Relaxed structures from a DFT study of the etch step (*N)2SnF2 + HCl(g) → (*N)SnClF2 + *NH (HCl breaking the Sn-N back bond; once the site has reacted with 1 HF; Sn in place of the reacting Si atom; the site also has a dative bond to *NH2) on β-Si3N4(0001) with 6.0 NH2 and 6.0 NH per nm²

They can include metastable forms, forms that only their symmetry keeps from distorting, and reference structures, such as a clean host or a free molecule. Many lattices were held, and may come from another functional. Learned potentials proposed many of the starting structures, and made any amorphous part.

A slab (1 Cl, 2 F, 45 H, 68 N, 44 Si and 1 Sn atoms), relaxed in r2SCAN+rVV10 with the first 60 atoms held:
161
Lattice="13.1581 0 0 -6.5791 11.3953 0 0 0 25" pbc="T T F"
H 10.907 0.976 6
H 6.859 1.361 6
H 1.971 1.461 6
H 4.328 4.775 6
H 0.28 5.159 6
H 8.55 5.26 6
H -2.251 8.573 6
H 6.859 8.958 6
H 1.971 9.058 6
H 4.546 1.866 6.36
H -0.657 2.727 6.36
H 9.268 3.005 6.359
H -2.033 5.664 6.36
H 5.922 6.525 6.36
H 2.69 6.803 6.359
H 4.546 9.463 6.36
H -0.657 10.323 6.36
H -3.89 10.602 6.359
N 8.772 0 7.197
Si 10.487 0.212 7.197
Si 7.731 1.378 7.197
Si 1.52 2.207 7.197
N -0.203 2.392 7.197
N 4.609 2.426 7.197
N 8.752 2.779 7.197
N 2.193 3.798 7.197
Si 3.908 4.011 7.197
Si 1.152 5.177 7.197
Si 8.099 6.006 7.197
N -1.97 6.225 7.197
N 6.376 6.19 7.197
N 2.173 6.577 7.197
N -4.386 7.597 7.197
Si -2.672 7.809 7.197
Si 7.731 8.975 7.197
Si 1.52 9.804 7.197
N -0.203 9.989 7.197
N 4.609 10.023 7.197
N -4.406 10.375 7.197
N 4.386 0 8.649
N 10.985 1.02 8.649
N 1.97 1.372 8.649
N 6.782 1.406 8.649
Si 5.059 1.591 8.649
Si -1.152 2.42 8.649
Si 9.251 3.586 8.649
N -2.193 3.798 8.649
N 4.406 4.818 8.649
N 0.203 5.205 8.649
N 8.549 5.171 8.649
Si -1.52 5.39 8.649
Si 5.427 6.218 8.649
Si 2.672 7.384 8.649
N 4.386 7.597 8.649
N -2.173 8.617 8.649
N 1.97 8.969 8.649
N 6.782 9.003 8.649
Si 5.059 9.188 8.649
Si -1.152 10.017 8.649
Si -3.908 11.183 8.649
N 8.775 0.007 10.121
Si 10.494 0.2 10.107
Si 7.737 1.393 10.101
Si 1.515 2.216 10.091
N -0.218 2.401 10.114
N 4.625 2.416 10.093
N 8.772 2.79 10.099
N 2.194 3.806 10.136
Si 3.919 3.998 10.111
Si 1.164 5.191 10.091
Si 8.084 6.001 10.102
N -1.964 6.205 10.095
N 6.358 6.176 10.097
N 2.177 6.597 10.098
N 8.773 7.587 10.124
Si -2.668 7.796 10.103
Si 7.74 8.976 10.099
Si 1.505 9.814 10.097
N -0.218 9.986 10.094
N 4.623 10.013 10.097
N -4.393 10.372 10.088
N 2.005 1.347 11.461
N 6.79 1.425 11.549
N 0.212 5.213 11.548
Si 2.676 7.43 11.545
N 1.96 8.99 11.546
N 6.801 8.993 11.55
Si -3.9 11.176 11.547
N 10.988 0.994 11.581
Si 5.068 1.577 11.555
Si -1.16 2.397 11.566
Si 9.25 3.597 11.562
N 4.394 4.799 11.572
N 8.55 5.174 11.553
Si -1.513 5.389 11.557
Si 5.412 6.196 11.56
N 4.392 7.596 11.639
N -2.164 8.586 11.557
Si 5.091 9.178 11.552
Si -1.16 9.991 11.561
N -2.174 3.788 11.691
N -2.181 11.378 11.653
H 2.249 1.995 12.211
N 4.541 2.439 12.93
N 8.74 2.72 12.935
N -2.032 6.234 12.949
N 6.429 6.205 12.928
N -0.162 9.974 12.943
N 4.589 10.046 12.937
N -4.457 10.347 12.924
Si 10.441 0.183 13.035
H 0.267 1.307 12.972
Si 7.702 1.359 13.016
Si 1.195 5.217 12.955
Si 8.117 6.013 13.012
N 2.161 6.605 12.951
Si -2.678 7.833 13.035
Si 7.721 8.961 13.026
Si 1.529 9.794 13.021
N -0.22 2.205 13.09
Si 3.916 4.026 13.064
N 2.162 11.39 13.137
N 2.214 3.884 13.247
N -4.381 7.597 13.171
H -2.57 5.616 13.565
H 2.944 6.505 13.602
H 6.067 6.836 13.643
H 4.228 9.408 13.647
H -0.528 10.617 13.645
H 4.189 1.811 13.65
H -1 2.037 13.746
H 9.445 2.765 13.665
H -3.875 10.518 13.738
H -0.794 5.302 14.302
N 6.727 1.29 14.428
N 0.185 5.052 14.419
N 8.689 5.178 14.417
N -2.234 8.705 14.443
N 6.733 8.865 14.438
N 2.126 9.019 14.438
N 10.825 0.97 14.522
N 4.396 4.907 14.458
H 6.054 2.017 14.626
H 8.311 4.258 14.597
H -1.258 8.871 14.639
H 6.118 9.643 14.628
H 5.374 5.05 14.662
H 1.849 8.074 14.652
Sn 1.162 3.058 14.818
H 11.678 0.894 15.061
H 10.053 1.123 15.155
H 0.552 5.578 15.21
H 7.15 0.926 15.27
Cl 2.441 1.101 15.306
H 3.847 4.714 15.291
H 8.683 5.738 15.261
H -2.755 8.49 15.281
H 7.247 8.617 15.274
H 2.184 9.596 15.266
F -0.335 2.449 15.916
F 2.041 4.122 16.236

A slab (1 Cl, 2 F, 45 H, 68 N, 44 Si and 1 Sn atoms), relaxed in r2SCAN+rVV10 with the first 60 atoms held:
161
Lattice="13.1581 0 0 -6.5791 11.3953 0 0 0 25" pbc="T T F"
H 10.907 0.976 6
H 6.859 1.361 6
H 1.971 1.461 6
H 4.328 4.775 6
H 0.28 5.159 6
H 8.55 5.26 6
H -2.251 8.573 6
H 6.859 8.958 6
H 1.971 9.058 6
H 4.546 1.866 6.36
H -0.657 2.727 6.36
H 9.269 3.005 6.359
H -2.033 5.664 6.36
H 5.922 6.525 6.36
H 2.689 6.803 6.359
H 4.546 9.463 6.36
H -0.657 10.323 6.36
H -3.89 10.602 6.359
N 8.772 0 7.197
Si 10.487 0.212 7.197
Si 7.731 1.379 7.197
Si 1.52 2.207 7.197
N -0.203 2.392 7.197
N 4.609 2.426 7.197
N 8.752 2.779 7.197
N 2.193 3.798 7.197
Si 3.908 4.011 7.197
Si 1.152 5.177 7.197
Si 8.099 6.006 7.197
N -1.97 6.225 7.197
N 6.376 6.191 7.197
N 2.173 6.577 7.197
N -4.386 7.597 7.197
Si -2.672 7.809 7.197
Si 7.731 8.975 7.197
Si 1.52 9.804 7.197
N -0.203 9.989 7.197
N 4.609 10.023 7.197
N -4.406 10.375 7.197
N 4.386 0 8.649
N 10.985 1.02 8.649
N 1.97 1.372 8.649
N 6.783 1.406 8.649
Si 5.059 1.591 8.649
Si -1.152 2.42 8.649
Si 9.251 3.586 8.649
N -2.193 3.799 8.649
N 4.406 4.818 8.649
N 0.203 5.205 8.649
N 8.549 5.171 8.649
Si -1.52 5.389 8.649
Si 5.427 6.218 8.649
Si 2.672 7.384 8.649
N 4.386 7.597 8.649
N -2.173 8.617 8.649
N 1.97 8.969 8.649
N 6.782 9.003 8.649
Si 5.059 9.188 8.649
Si -1.152 10.017 8.649
Si -3.908 11.183 8.649
N 8.772 0.011 10.118
Si 10.492 0.205 10.105
Si 7.738 1.398 10.103
Si 1.503 2.206 10.09
N -0.221 2.403 10.091
N 4.64 2.421 10.098
N 8.76 2.798 10.098
Si 3.917 3.993 10.093
Si 1.161 5.178 10.098
Si 8.087 6 10.105
N -1.947 6.213 10.1
N 6.358 6.185 10.098
N 2.172 6.593 10.105
N 8.774 7.587 10.127
Si -2.665 7.796 10.104
Si 7.741 8.977 10.101
Si 1.51 9.821 10.094
N -0.215 9.981 10.095
N 4.62 10.013 10.096
N -4.382 10.364 10.089
N 2.199 3.797 10.151
N 2.053 1.338 11.432
N 4.384 4.825 11.547
Si 2.664 7.436 11.544
N 1.98 9.011 11.545
Si -3.885 11.167 11.548
N 10.978 1.006 11.56
N 6.795 1.415 11.558
Si 5.078 1.57 11.555
Si -1.16 2.397 11.564
Si 9.25 3.599 11.566
N 0.22 5.157 11.561
N 8.539 5.176 11.559
Si -1.508 5.381 11.563
Si 5.419 6.221 11.56
N -2.171 8.595 11.559
N 6.801 9.01 11.556
Si 5.084 9.2 11.562
Si -1.147 9.983 11.565
N -2.184 3.796 11.655
N 4.384 7.608 11.663
N -2.166 11.373 11.67
H 2.202 1.936 12.24
N 4.555 2.458 12.929
N 8.737 2.732 12.944
N 6.418 6.207 12.943
N -1.984 6.259 12.948
N 2.076 6.628 12.935
N 4.583 10.081 12.94
Si 10.466 0.249 13.038
Si 7.713 1.365 13.029
N -0.207 2.231 12.977
H 0.632 2.802 13.039
Si 3.894 4.018 12.978
Si 1.149 5.215 13.005
Si 8.121 6.01 13.023
Si -2.677 7.827 13.032
Si 7.728 8.978 13.029
Si 1.548 9.813 13.02
N -0.147 9.965 12.952
N -4.444 10.374 12.957
H 0.14 1.277 13.061
N 8.766 0.004 13.168
N -4.386 7.604 13.17
N 2.199 3.877 13.316
H 9.496 2.664 13.627
H 6.099 6.892 13.631
H -0.494 10.645 13.632
H 4.23 1.863 13.687
H -2.384 5.635 13.651
H 4.304 9.444 13.682
H -3.756 10.411 13.708
H 2.537 6.967 13.772
N 10.846 1.152 14.445
N 6.716 1.253 14.429
N 8.695 5.188 14.426
N -2.257 8.721 14.44
N 6.724 8.881 14.438
N 4.314 4.775 14.534
H 4.264 5.789 14.549
N 2.089 8.999 14.464
H 11.744 1.597 14.581
H 8.401 4.23 14.564
N 0.325 5.162 14.558
H -1.292 8.954 14.616
H 6.176 9.706 14.649
H 6.019 1.946 14.655
H -0.351 4.403 14.655
H 1.485 8.283 14.846
H 5.213 4.522 14.933
H -0.13 6.013 14.872
H 2.33 9.643 15.208
H 7.171 0.91 15.264
H 10.395 0.887 15.309
H 8.645 5.719 15.285
H -2.753 8.483 15.287
H 7.241 8.603 15.264
Sn 2.271 3.842 15.419
F 3.585 2.403 15.709
Cl 0.583 2.509 16.394
F 2.498 5.196 16.776

A slab (1 Cl, 2 F, 45 H, 68 N, 44 Si and 1 Sn atoms), relaxed in r2SCAN+rVV10 with the first 60 atoms held:
161
Lattice="13.1581 0 0 -6.5791 11.3953 0 0 0 25" pbc="T T F"
H 10.907 0.976 6
H 6.859 1.361 6
H 1.971 1.461 6
H 4.328 4.775 6
H 0.28 5.159 6
H 8.55 5.26 6
H -2.251 8.573 6
H 6.859 8.958 6
H 1.971 9.058 6
H 4.546 1.866 6.36
H -0.657 2.727 6.36
H 9.269 3.005 6.359
H -2.033 5.664 6.36
H 5.922 6.525 6.36
H 2.689 6.803 6.359
H 4.546 9.463 6.36
H -0.657 10.323 6.36
H -3.89 10.602 6.359
N 8.772 0 7.197
Si 10.487 0.212 7.197
Si 7.731 1.379 7.197
Si 1.52 2.207 7.197
N -0.203 2.392 7.197
N 4.609 2.426 7.197
N 8.752 2.779 7.197
N 2.193 3.798 7.197
Si 3.908 4.011 7.197
Si 1.152 5.177 7.197
Si 8.099 6.006 7.197
N -1.97 6.225 7.197
N 6.376 6.191 7.197
N 2.173 6.577 7.197
N -4.386 7.597 7.197
Si -2.672 7.809 7.197
Si 7.731 8.975 7.197
Si 1.52 9.804 7.197
N -0.203 9.989 7.197
N 4.609 10.023 7.197
N -4.406 10.375 7.197
N 4.386 0 8.649
N 10.985 1.02 8.649
N 1.97 1.372 8.649
N 6.783 1.406 8.649
Si 5.059 1.591 8.649
Si -1.152 2.42 8.649
Si 9.251 3.586 8.649
N -2.193 3.799 8.649
N 4.406 4.818 8.649
N 0.203 5.205 8.649
N 8.549 5.171 8.649
Si -1.52 5.389 8.649
Si 5.427 6.218 8.649
Si 2.672 7.384 8.649
N 4.386 7.597 8.649
N -2.173 8.617 8.649
N 1.97 8.969 8.649
N 6.782 9.003 8.649
Si 5.059 9.188 8.649
Si -1.152 10.017 8.649
Si -3.908 11.183 8.649
N 8.776 0.002 10.117
Si 10.495 0.199 10.102
Si 7.742 1.389 10.099
Si 1.504 2.211 10.096
N -0.222 2.4 10.1
N 4.637 2.416 10.1
N 8.756 2.795 10.095
N 2.202 3.8 10.15
Si 3.921 3.993 10.097
Si 1.161 5.182 10.093
Si 8.086 6.007 10.101
N -1.954 6.213 10.097
N 6.359 6.194 10.095
N 2.176 6.591 10.098
N -4.383 7.593 10.126
Si -2.664 7.797 10.104
Si 7.741 8.983 10.102
Si 1.508 9.812 10.096
N -0.217 9.983 10.095
N 4.621 10.008 10.097
N -4.392 10.379 10.097
N 2.011 1.353 11.469
N 4.413 4.812 11.549
N 0.214 5.172 11.539
N 1.97 8.993 11.547
N 10.984 1.002 11.558
N 6.805 1.402 11.553
Si 5.09 1.565 11.552
Si -1.173 2.416 11.556
Si 9.234 3.605 11.557
N 10.951 3.803 11.646
N 8.528 5.18 11.557
Si -1.508 5.382 11.559
Si 5.424 6.219 11.559
Si 2.653 7.413 11.552
N -2.168 8.593 11.559
N 6.801 9.005 11.558
Si 5.084 9.184 11.559
Si -1.153 9.988 11.563
Si -3.9 11.185 11.561
N 4.376 7.597 11.668
N -2.177 11.377 11.665
H 2.194 1.996 12.243
N 4.613 2.445 12.938
N 8.733 2.729 12.939
N 6.419 6.214 12.945
N 2.071 6.561 12.923
N -0.147 9.979 12.945
N 4.586 10.058 12.939
Si 10.478 0.222 13.024
Si 7.717 1.356 13.026
N -0.241 2.502 12.988
Si 3.956 4.006 12.993
Si 1.156 5.108 12.975
Si 8.119 6.014 13.022
N -1.98 6.255 12.95
Si -2.67 7.824 13.033
Si 7.73 8.975 13.031
Si 1.547 9.807 13.016
N -4.439 10.368 12.964
H 0.449 1.776 13.142
N 8.775 0.001 13.164
N -4.379 7.603 13.173
N 2.271 3.839 13.29
H 9.464 2.738 13.647
H 6.102 6.9 13.631
H -0.496 10.648 13.632
H 4.26 1.851 13.685
H -2.384 5.633 13.652
H 2.664 6.75 13.723
H 4.23 9.423 13.651
H -3.744 10.398 13.709
H -0.859 2.541 13.79
N 6.745 1.244 14.441
N 8.688 5.184 14.427
N -2.245 8.721 14.438
N 6.724 8.862 14.436
N 2.112 8.995 14.443
N 10.888 1.06 14.485
H 8.337 4.25 14.589
N 4.377 4.709 14.567
N 0.378 5.117 14.566
H 4.325 5.719 14.647
H -1.275 8.934 14.612
H 6.12 9.653 14.617
H 6.028 1.912 14.678
H -0.398 4.476 14.694
H 1.613 8.171 14.747
H 11.826 1.023 14.863
H 0.083 6.025 14.91
H 5.277 4.439 14.954
H 10.226 0.907 15.235
H 2.245 9.618 15.23
H 7.185 0.861 15.265
H 8.653 5.735 15.276
H -2.737 8.476 15.286
H 7.244 8.629 15.274
Sn 2.238 3.715 15.361
F 3.539 2.265 15.656
Cl 0.519 2.348 16.274
F 2.475 4.97 16.806
